Relaxed crystal structures

Th2HfB6C3 (P6/mmm), relaxed in r2SCAN:
{"group": "P6/mmm", "cell": {"a": 6.613, "c": 3.578}, "sites": [["Th", "2c", "1/3", "2/3", 0], ["Hf", "1a", 0, 0, 0], ["B", "6k", 0.2712, 0, 0.5], ["C", "3g", 0.5, 0, 0.5]]}

ThB2C (P6/mmm), no spin, relaxed in r2SCAN:
{"group": "P6/mmm", "cell": {"a": 6.746, "c": 3.81}, "sites": [["Th", "2c", "1/3", "2/3", 0], ["Th", "1a", 0, 0, 0], ["B", "6k", 0.2809, 0, 0.5], ["C", "3g", 0.5, 0, 0.5]]}
